Relaxed structures from a DFT study of SiH2Cl adsorbed on Si-terminated TaSi2(10-12)

They can include metastable forms and reference structures, such as a clean host or a free molecule. Learned potentials proposed many of the starting structures, and made any amorphous part.

A slab (ClH2Si61Ta27), relaxed in rev-vdW-DF2 with the first 45 atoms held:
91
Lattice="14.3049 0 0 -4.6427 10.6756 0 0 0 22.5" pbc="T T F"
Si 10.787 1.638 6
Si 6.519 2.264 6.038
Si -0.298 5.197 6
Si 9.74 5.822 6.038
Si 2.923 8.755 6
Si -1.344 9.381 6.038
Si 13.721 0.529 6.488
Si 2.636 4.087 6.488
Si 5.857 7.646 6.488
Ta 8.317 0.564 6.88
Si 4.068 1.101 6.86
Ta 11.538 4.123 6.88
Si 7.289 4.66 6.86
Ta 0.454 7.681 6.88
Si 10.509 8.218 6.86
Ta 0.257 3.004 7.31
Ta 3.478 6.563 7.31
Ta 6.698 10.121 7.31
Ta 1.67 0.107 7.74
Ta 4.891 3.665 7.74
Ta 8.112 7.224 7.74
Si 9.069 3.049 7.759
Si -2.015 6.607 7.759
Si 1.205 10.166 7.759
Si 12.182 1.921 8.132
Si 1.098 5.48 8.132
Si 4.319 9.038 8.132
Si 6.761 2.045 8.581
Si 2.493 2.671 8.62
Si 9.981 5.604 8.581
Si 5.714 6.229 8.62
Si -1.103 9.162 8.581
Si 8.935 9.788 8.62
Si 9.695 0.936 9.069
Si -1.389 4.494 9.069
Si 1.831 8.053 9.069
Si 0.042 1.508 9.442
Si 3.263 5.067 9.442
Si 6.483 8.625 9.442
Ta 4.291 0.971 9.461
Ta 7.512 4.53 9.461
Ta 10.733 8.088 9.461
Ta 10.536 3.411 9.891
Ta -0.548 6.97 9.891
Ta 2.672 10.528 9.891
Ta 11.948 0.51 10.298
Si 5.054 3.447 10.329
Ta 0.862 4.075 10.299
Si 8.276 7.011 10.312
Ta 4.093 7.625 10.298
Si -2.819 10.559 10.31
Si 8.174 2.329 10.703
Si 11.398 5.883 10.694
Si 0.315 9.443 10.694
Si 2.695 2.445 11.215
Si 12.778 3.082 11.168
Si 1.687 6.646 11.174
Si 4.903 10.206 11.174
Si 5.915 5.999 11.313
Si 9.144 9.576 11.257
Si 5.64 1.362 11.726
Si -2.208 8.481 11.712
Si 8.842 4.911 11.756
Ta 0.288 1.409 12.021
Ta 3.485 4.966 12.017
Ta 6.713 8.552 12.009
Si 10.418 1.91 12.183
Si -0.678 5.481 12.204
Si 2.528 9.041 12.2
Ta 3.321 0.227 12.385
Ta 9.79 7.347 12.379
Ta 6.533 3.759 12.468
Ta 7.914 0.902 12.837
Ta 11.131 4.472 12.835
Ta 0.051 8.034 12.838
Si 12.221 0.259 12.946
Si 1.123 3.826 12.942
Si 4.309 7.382 12.938
Si 4.049 2.661 13.234
Si -3.716 9.782 13.243
Si 7.435 6.38 13.257
Si 12.767 2.645 13.566
Si 8.928 3.244 13.613
Si 1.669 6.197 13.581
Si -2.209 6.868 13.609
Si 4.891 9.751 13.579
Si 1.006 10.425 13.621
H 6.073 3.666 14.395
Si 6.67 5.034 14.986
H 7.648 4.591 16.014
Cl 4.994 5.713 16.028

A slab (ClH2Si61Ta27), relaxed in rev-vdW-DF2 with the first 45 atoms held:
91
Lattice="14.3049 0 0 -4.6427 10.6756 0 0 0 22.5" pbc="T T F"
Si 10.787 1.638 6
Si 6.519 2.264 6.038
Si -0.298 5.197 6
Si 9.74 5.822 6.038
Si 2.923 8.755 6
Si -1.344 9.381 6.038
Si 13.721 0.529 6.488
Si 2.636 4.087 6.488
Si 5.857 7.646 6.488
Ta 8.317 0.564 6.88
Si 4.068 1.101 6.86
Ta 11.538 4.123 6.88
Si 7.289 4.66 6.86
Ta 0.454 7.681 6.88
Si 10.509 8.218 6.86
Ta 0.257 3.004 7.31
Ta 3.478 6.563 7.31
Ta 6.698 10.121 7.31
Ta 1.67 0.107 7.74
Ta 4.891 3.665 7.74
Ta 8.112 7.224 7.74
Si 9.069 3.049 7.759
Si -2.015 6.607 7.759
Si 1.205 10.166 7.759
Si 12.182 1.921 8.132
Si 1.098 5.48 8.132
Si 4.319 9.038 8.132
Si 6.761 2.045 8.581
Si 2.493 2.671 8.62
Si 9.981 5.604 8.581
Si 5.714 6.229 8.62
Si -1.103 9.162 8.581
Si 8.935 9.788 8.62
Si 9.695 0.936 9.069
Si -1.389 4.494 9.069
Si 1.831 8.053 9.069
Si 0.042 1.508 9.442
Si 3.263 5.067 9.442
Si 6.483 8.625 9.442
Ta 4.291 0.971 9.461
Ta 7.512 4.53 9.461
Ta 10.733 8.088 9.461
Ta 10.536 3.411 9.891
Ta -0.548 6.97 9.891
Ta 2.672 10.528 9.891
Ta 11.939 0.511 10.291
Si 5.046 3.437 10.319
Ta 0.868 4.08 10.293
Si 8.258 6.995 10.304
Ta 4.086 7.632 10.298
Si -2.811 10.567 10.344
Si 8.185 2.319 10.693
Si 11.402 5.878 10.691
Si 0.313 9.438 10.701
Si 2.704 2.456 11.234
Si 12.789 3.063 11.17
Si 1.684 6.644 11.168
Si 9.126 9.558 11.21
Si 4.913 10.195 11.17
Si 5.92 6.011 11.258
Si 5.664 1.315 11.699
Si 8.88 4.902 11.702
Si -2.206 8.471 11.715
Ta 3.493 4.983 12.012
Ta 6.721 8.515 12.022
Ta 0.304 1.4 12.116
Si 10.41 1.917 12.21
Si -0.698 5.495 12.195
Si 2.543 9.034 12.211
Ta 6.567 3.78 12.385
Ta 9.76 7.314 12.367
Ta 3.302 0.246 12.486
Ta 7.914 0.911 12.842
Ta 11.14 4.463 12.838
Ta 0.049 8.031 12.841
Si 12.2 0.265 12.925
Si 1.073 3.929 12.906
Si 4.347 7.39 12.94
Si 4.249 2.745 13.153
Si 7.384 6.211 13.234
Si -3.836 9.651 13.212
Si 12.811 2.683 13.598
Si 8.88 3.305 13.619
Si 1.715 6.248 13.586
Si -2.211 6.85 13.623
Si 4.906 9.767 13.574
Si 1.026 10.421 13.628
H 2.957 0.342 14.387
Si 1.567 1.199 14.446
H 0.983 0.396 15.568
Cl 2.285 2.832 15.665

A slab (ClH2Si61Ta27), relaxed in rev-vdW-DF2 with the first 45 atoms held:
91
Lattice="14.3049 0 0 -4.6427 10.6756 0 0 0 22.5" pbc="T T F"
Si 10.787 1.638 6
Si 6.519 2.264 6.038
Si -0.298 5.197 6
Si 9.74 5.822 6.038
Si 2.923 8.755 6
Si -1.344 9.381 6.038
Si 13.721 0.529 6.488
Si 2.636 4.087 6.488
Si 5.857 7.646 6.488
Ta 8.317 0.564 6.88
Si 4.068 1.101 6.86
Ta 11.538 4.123 6.88
Si 7.289 4.66 6.86
Ta 0.454 7.681 6.88
Si 10.509 8.218 6.86
Ta 0.257 3.004 7.31
Ta 3.478 6.563 7.31
Ta 6.698 10.121 7.31
Ta 1.67 0.107 7.74
Ta 4.891 3.665 7.74
Ta 8.112 7.224 7.74
Si 9.069 3.049 7.759
Si -2.015 6.607 7.759
Si 1.205 10.166 7.759
Si 12.182 1.921 8.132
Si 1.098 5.48 8.132
Si 4.319 9.038 8.132
Si 6.761 2.045 8.581
Si 2.493 2.671 8.62
Si 9.981 5.604 8.581
Si 5.714 6.229 8.62
Si -1.103 9.162 8.581
Si 8.935 9.788 8.62
Si 9.695 0.936 9.069
Si -1.389 4.494 9.069
Si 1.831 8.053 9.069
Si 0.042 1.508 9.442
Si 3.263 5.067 9.442
Si 6.483 8.625 9.442
Ta 4.291 0.971 9.461
Ta 7.512 4.53 9.461
Ta 10.733 8.088 9.461
Ta 10.536 3.411 9.891
Ta -0.548 6.97 9.891
Ta 2.672 10.528 9.891
Ta 11.946 0.517 10.298
Si 5.057 3.453 10.312
Ta 0.872 4.066 10.303
Si 8.265 7.001 10.31
Ta 4.084 7.627 10.297
Si -2.811 10.562 10.329
Si 8.177 2.324 10.693
Si 11.4 5.885 10.695
Si 0.311 9.448 10.703
Si 12.773 3.088 11.177
Si 1.681 6.649 11.173
Si 9.136 9.564 11.217
Si 4.915 10.2 11.168
Si 2.7 2.442 11.304
Si 5.926 6.018 11.256
Si 8.876 4.923 11.712
Si -2.223 8.479 11.725
Si 5.622 1.353 11.764
Ta 0.268 1.407 12.022
Ta 3.494 5 12.004
Ta 6.729 8.526 12.021
Si 10.406 1.923 12.202
Si -0.69 5.481 12.204
Si 2.56 9.024 12.179
Ta 6.569 3.789 12.379
Ta 9.763 7.344 12.384
Ta 3.312 0.198 12.458
Ta 7.912 0.914 12.835
Ta 11.135 4.476 12.839
Ta 0.05 8.02 12.839
Si 12.207 0.261 12.941
Si 1.104 3.825 12.945
Si 4.357 7.379 12.945
Si 4.205 2.83 13.25
Si 7.368 6.223 13.243
Si -3.808 9.778 13.232
Si 12.73 2.62 13.581
Si 8.873 3.308 13.609
Si 1.673 6.195 13.579
Si -2.215 6.866 13.62
Si 4.903 9.761 13.569
Si 1.072 10.35 13.61
H 2.836 0.131 14.384
Si 3.278 1.564 14.951
H 1.999 2.017 15.566
Cl 4.559 1.072 16.508

A slab (ClH2Si61Ta27), relaxed in rev-vdW-DF2 with the first 45 atoms held:
91
Lattice="14.3049 0 0 -4.6427 10.6756 0 0 0 22.5" pbc="T T F"
Si 10.787 1.638 6
Si 6.519 2.264 6.038
Si -0.298 5.197 6
Si 9.74 5.822 6.038
Si 2.923 8.755 6
Si -1.344 9.381 6.038
Si 13.721 0.529 6.488
Si 2.636 4.087 6.488
Si 5.857 7.646 6.488
Ta 8.317 0.564 6.88
Si 4.068 1.101 6.86
Ta 11.538 4.123 6.88
Si 7.289 4.66 6.86
Ta 0.454 7.681 6.88
Si 10.509 8.218 6.86
Ta 0.257 3.004 7.31
Ta 3.478 6.563 7.31
Ta 6.698 10.121 7.31
Ta 1.67 0.107 7.74
Ta 4.891 3.665 7.74
Ta 8.112 7.224 7.74
Si 9.069 3.049 7.759
Si -2.015 6.607 7.759
Si 1.205 10.166 7.759
Si 12.182 1.921 8.132
Si 1.098 5.48 8.132
Si 4.319 9.038 8.132
Si 6.761 2.045 8.581
Si 2.493 2.671 8.62
Si 9.981 5.604 8.581
Si 5.714 6.229 8.62
Si -1.103 9.162 8.581
Si 8.935 9.788 8.62
Si 9.695 0.936 9.069
Si -1.389 4.494 9.069
Si 1.831 8.053 9.069
Si 0.042 1.508 9.442
Si 3.263 5.067 9.442
Si 6.483 8.625 9.442
Ta 4.291 0.971 9.461
Ta 7.512 4.53 9.461
Ta 10.733 8.088 9.461
Ta 10.536 3.411 9.891
Ta -0.548 6.97 9.891
Ta 2.672 10.528 9.891
Ta 11.948 0.523 10.302
Si 5.042 3.446 10.316
Ta 0.868 4.074 10.308
Si 8.252 6.994 10.298
Ta 4.081 7.634 10.306
Si -2.802 10.578 10.331
Si 8.176 2.33 10.689
Si 11.399 5.878 10.695
Si 0.309 9.444 10.743
Si 12.776 3.077 11.176
Si 1.689 6.645 11.17
Si 9.135 9.571 11.201
Si 4.919 10.194 11.158
Si 2.692 2.426 11.254
Si 5.917 6.016 11.258
Si -2.199 8.46 11.643
Si 5.664 1.358 11.701
Si 8.866 4.919 11.715
Ta 0.277 1.41 12.032
Ta 3.49 4.97 12.027
Ta 6.735 8.522 12.019
Si 10.405 1.923 12.203
Si -0.674 5.483 12.225
Si 2.555 9.032 12.19
Ta 9.743 7.363 12.348
Ta 6.55 3.791 12.39
Ta 3.33 0.21 12.545
Ta 7.939 0.919 12.825
Ta 11.127 4.464 12.84
Si 4.357 7.4 12.947
Si 12.195 0.261 12.952
Si 1.104 3.799 12.963
Ta 0.047 8.062 12.961
Si 4.17 2.732 13.194
Si 7.365 6.229 13.24
Si -3.776 9.803 13.233
Si 12.726 2.62 13.585
Si 8.873 3.315 13.622
Si 1.661 6.148 13.571
Si -2.325 6.845 13.578
Si 4.949 9.791 13.566
Si 1.129 10.481 13.614
H 3.315 0.233 14.44
Si -1.687 9.197 14.526
H -0.037 8.585 14.772
Cl -1.994 9.297 16.577

A slab (ClH2Si61Ta27), relaxed in rev-vdW-DF2 with the first 45 atoms held:
91
Lattice="14.3049 0 0 -4.6427 10.6756 0 0 0 22.5" pbc="T T F"
Si 10.787 1.638 6
Si 6.519 2.264 6.038
Si -0.298 5.197 6
Si 9.74 5.822 6.038
Si 2.923 8.755 6
Si -1.344 9.381 6.038
Si 13.721 0.529 6.488
Si 2.636 4.087 6.488
Si 5.857 7.646 6.488
Ta 8.317 0.564 6.88
Si 4.068 1.101 6.86
Ta 11.538 4.123 6.88
Si 7.289 4.66 6.86
Ta 0.454 7.681 6.88
Si 10.509 8.218 6.86
Ta 0.257 3.004 7.31
Ta 3.478 6.563 7.31
Ta 6.698 10.121 7.31
Ta 1.67 0.107 7.74
Ta 4.891 3.665 7.74
Ta 8.112 7.224 7.74
Si 9.069 3.049 7.759
Si -2.015 6.607 7.759
Si 1.205 10.166 7.759
Si 12.182 1.921 8.132
Si 1.098 5.48 8.132
Si 4.319 9.038 8.132
Si 6.761 2.045 8.581
Si 2.493 2.671 8.62
Si 9.981 5.604 8.581
Si 5.714 6.229 8.62
Si -1.103 9.162 8.581
Si 8.935 9.788 8.62
Si 9.695 0.936 9.069
Si -1.389 4.494 9.069
Si 1.831 8.053 9.069
Si 0.042 1.508 9.442
Si 3.263 5.067 9.442
Si 6.483 8.625 9.442
Ta 4.291 0.971 9.461
Ta 7.512 4.53 9.461
Ta 10.733 8.088 9.461
Ta 10.536 3.411 9.891
Ta -0.548 6.97 9.891
Ta 2.672 10.528 9.891
Ta 11.947 0.505 10.294
Si 5.037 3.454 10.338
Ta 0.859 4.065 10.295
Si 8.28 7.008 10.311
Ta 4.097 7.628 10.339
Si -2.824 10.559 10.305
Si 8.182 2.327 10.703
Si 11.395 5.88 10.695
Si 0.32 9.434 10.69
Si 2.68 2.445 11.249
Si 12.771 3.066 11.161
Si 5.998 6.033 11.191
Si 1.708 6.634 11.185
Si 4.896 10.206 11.184
Si 9.156 9.577 11.255
Si 5.672 1.336 11.692
Si -2.217 8.469 11.707
Si 8.846 4.899 11.754
Ta 0.278 1.399 12.024
Ta 6.738 8.569 11.992
Si 10.404 1.922 12.197
Ta 3.514 4.946 12.178
Si -0.695 5.484 12.186
Si 2.523 9.033 12.208
Ta 3.325 0.201 12.364
Ta 9.777 7.342 12.393
Ta 6.503 3.79 12.462
Ta 7.923 0.906 12.841
Ta 11.124 4.468 12.836
Ta 0.04 8.024 12.838
Si 12.204 0.284 12.935
Si 1.072 3.824 12.939
Si 4.398 7.511 12.979
Si 4.111 2.525 13.233
Si 7.398 6.371 13.242
Si -3.714 9.774 13.246
Si 12.777 2.66 13.565
Si 8.89 3.272 13.633
Si 1.604 6.176 13.602
Si -2.22 6.862 13.612
Si 4.967 9.823 13.617
Si 1.011 10.411 13.617
H 3.7 4.742 14.017
Si 5.309 5.447 14.091
H 5.943 3.81 14.27
Cl 5.061 5.657 16.148
